Relaxed crystal structures

Ir4GaAl2 (I4/mmm), relaxed in r2SCAN:
{"group": "I4/mmm", "cell": {"a": 2.962, "c": 21.884}, "sites": [["Ga", "2a", 0, 0, 0], ["Al", "4e", 0, 0, 0.1411], ["Ir", "4e", 0, 0, 0.4309], ["Ir", "4e", 0, 0, 0.2951]]}

Ni4GaAl2 (I4/mmm), relaxed in r2SCAN:
{"group": "I4/mmm", "cell": {"a": 2.902, "c": 19.265}, "sites": [["Ga", "2a", 0, 0, 0], ["Al", "4e", 0, 0, 0.1473], ["Ni", "4e", 0, 0, 0.4288], ["Ni", "4e", 0, 0, 0.2871]]}

Ti4Al2N (P-3m1), relaxed in SCAN:
{"group": "P-3m1", "cell": {"a": 2.958, "c": 13.638}, "sites": [["N", "1a", 0, 0, 0], ["Ti", "2d", "1/3", "2/3", 0.085], ["Al", "2d", "2/3", "1/3", 0.2501], ["Ti", "2d", "1/3", "2/3", 0.4185]]}

CeRe4Al2 (Cmmm), relaxed in r2SCAN:
{"group": "Cmmm", "cell": {"a": 4.266, "b": 14.078, "c": 4.266}, "sites": [["Ce", "2a", 0, 0, 0], ["Re", "4i", 0, 0.2996, 0], ["Re", "4j", 0, 0.1992, 0.5], ["Al", "4j", 0, 0.4073, 0.5]]}
